Relaxed point defects in Cu2ZnSiTeSe3 (Cm)

Each is one defect in a periodic cell, named by the atoms that it adds and removes. Nearby atoms may have rearranged, and its site needn't be the most stable one. Unless it was free, the lattice is the bulk crystal's, which may come from another functional.

Fe in place of one Cu atom (Cu11FeSe18Si6Te6Zn6, charge +1, atomic moments summing to 3.7 μB), relaxed in HSE06:
48
Lattice="7.9517 -3.9651 -5.6459 4.0701 -7.9302 5.6434 -4.0701 -7.9302 -5.6434" pbc="T T T"
Se 4.02 -7.918 -7.173
Te 3.815 -11.911 -7.057
Cu 3.93 -9.799 -5.659
Cu 3.963 -14.009 -5.614
Cu -0.041 -10.043 -5.64
Cu 3.928 -6.077 -5.595
Cu 7.946 -5.835 -5.641
Se 5.919 -17.963 -4.278
Se 1.926 -13.994 -4.332
Se 5.962 -13.743 -4.306
Se -2.06 -10.044 -4.314
Se 5.943 -10.031 -4.321
Se 1.942 -9.773 -4.308
Se 1.9 -6.069 -4.311
Se -2.031 -5.825 -4.253
Se 5.951 -5.816 -4.31
Zn 2.075 -11.882 -2.981
Zn 6.038 -7.934 -2.952
Si 9.873 -7.94 -2.964
Zn 2.034 -3.959 -2.956
Zn 6.055 -15.807 -2.921
Si 9.905 -15.816 -2.914
Si 5.901 -11.878 -2.946
Zn -1.971 -7.986 -2.883
Si 1.885 -7.921 -2.934
Si 5.903 -3.996 -2.914
Se 4.082 -11.887 -1.552
Se 4.073 -3.955 -1.553
Te -0.12 -11.881 -1.477
Se 0.077 -7.94 -1.52
Se 8.082 -7.919 -1.549
Te 3.889 -15.883 -1.439
Te 7.874 -11.925 -1.422
Te 3.882 -7.944 -1.443
Te -0.116 -3.96 -1.434
Cu 3.992 -13.774 -0.055
Cu 8.013 -9.801 -0.052
Fe 0.012 -14.036 -0.003
Cu 4.05 -10.032 -0.006
Cu 0.015 -9.813 0.012
Cu 0.002 -6.049 -0.01
Cu 3.992 -5.837 -0.047
Se 2.024 -10.035 1.323
Se 6.039 -9.778 1.324
Se 2.006 -5.828 1.328
Zn 2.037 -7.932 2.692
Si 6.009 -7.915 2.665
Se 4.146 -7.974 4.05

Fe in place of one Cu atom (Cu11FeSe18Si6Te6Zn6, atomic moments summing to 2.8 μB), loosely relaxed in HSE06:
48
Lattice="7.9517 -3.9651 -5.6459 4.0701 -7.9302 5.6434 -4.0701 -7.9302 -5.6434" pbc="T T T"
Se 4.029 -7.926 -7.188
Te 3.808 -11.912 -7.073
Cu 3.93 -9.803 -5.668
Cu 3.954 -14.007 -5.621
Cu -0.047 -10.026 -5.638
Cu 3.946 -6.081 -5.609
Cu 7.943 -5.844 -5.647
Se 5.923 -17.962 -4.312
Se 1.927 -14.002 -4.318
Se 5.957 -13.744 -4.309
Se -2.071 -10.029 -4.315
Se 5.943 -10.035 -4.32
Se 1.945 -9.771 -4.307
Se 1.919 -6.063 -4.313
Se -2.042 -5.843 -4.287
Se 5.951 -5.817 -4.3
Zn 2.032 -11.885 -2.955
Zn 6.058 -15.852 -2.95
Si 5.899 -11.887 -2.944
Zn -1.97 -7.948 -2.907
Si 1.889 -7.917 -2.938
Zn 6.05 -7.93 -2.948
Zn 2.03 -3.955 -2.943
Si 5.891 -3.959 -2.933
Se 4.077 -11.887 -1.556
Se 8.096 -7.922 -1.554
Te 3.884 -15.873 -1.454
Se 0.084 -7.928 -1.526
Se 4.073 -3.962 -1.539
Te -0.119 -11.893 -1.439
Te 7.88 -11.921 -1.432
Te 3.881 -7.944 -1.443
Te -0.128 -3.965 -1.428
Fe 0.007 -14.003 -0.005
Cu 3.997 -13.769 -0.046
Cu 4.034 -10.034 0
Cu 0.007 -9.804 0.002
Cu 8.006 -9.803 -0.045
Cu 0.015 -6.048 0.001
Cu 3.994 -5.842 -0.032
Se 2.013 -10.041 1.33
Se 6.028 -9.789 1.323
Se 2.011 -5.828 1.349
Si 1.962 -11.896 2.701
Zn 2.092 -7.944 2.72
Si 5.965 -7.932 2.685
Si 1.965 -3.956 2.694
Se 4.151 -7.954 4.091

Fe in place of one Cu atom (Cu11FeSe18Si6Te6Zn6, charge +3, atomic moments summing to 3.7 μB), relaxed in HSE06:
48
Lattice="7.9517 -3.9651 -5.6459 4.0701 -7.9302 5.6434 -4.0701 -7.9302 -5.6434" pbc="T T T"
Se 4.007 -7.921 -7.186
Te 3.836 -11.91 -7.036
Cu 3.938 -9.773 -5.663
Cu 3.963 -14.035 -5.622
Cu -0.044 -10.064 -5.645
Cu 3.935 -6.103 -5.609
Cu 7.949 -5.836 -5.637
Se 5.909 -17.968 -4.266
Se 1.93 -13.999 -4.328
Se 5.96 -13.738 -4.31
Se -2.064 -10.043 -4.314
Se 5.949 -10.046 -4.317
Se 1.946 -9.766 -4.315
Se 1.913 -6.074 -4.308
Se 5.953 -5.818 -4.309
Se -2.023 -5.831 -4.247
Zn 2.035 -11.876 -2.994
Zn 6.033 -7.938 -2.974
Zn 1.998 -3.951 -2.972
Zn 6.04 -15.807 -2.941
Si 5.899 -11.887 -2.941
Zn -1.948 -7.989 -2.897
Si 1.875 -7.922 -2.928
Si 5.902 -3.997 -2.917
Se 4.052 -11.881 -1.558
Se 8.072 -7.922 -1.558
Se 4.049 -3.96 -1.558
Te -0.109 -11.867 -1.457
Se 0.078 -7.936 -1.515
Te 3.903 -15.873 -1.416
Te 7.903 -11.921 -1.406
Te 3.899 -7.932 -1.428
Te -0.106 -3.963 -1.41
Cu 3.999 -13.743 -0.054
Cu 8.009 -9.778 -0.054
Fe 0.015 -14.049 0.004
Cu 4.039 -10.045 -0.012
Cu 0.015 -9.8 0.015
Cu 0.002 -6.06 -0.008
Cu 3.987 -5.806 -0.044
Se 2.018 -10.035 1.326
Se 6.032 -9.772 1.319
Se 1.998 -5.828 1.331
Si 1.975 -11.855 2.727
Zn 2.06 -7.934 2.677
Si 5.997 -7.92 2.674
Si 1.948 -3.972 2.683
Se 4.144 -7.99 4.05
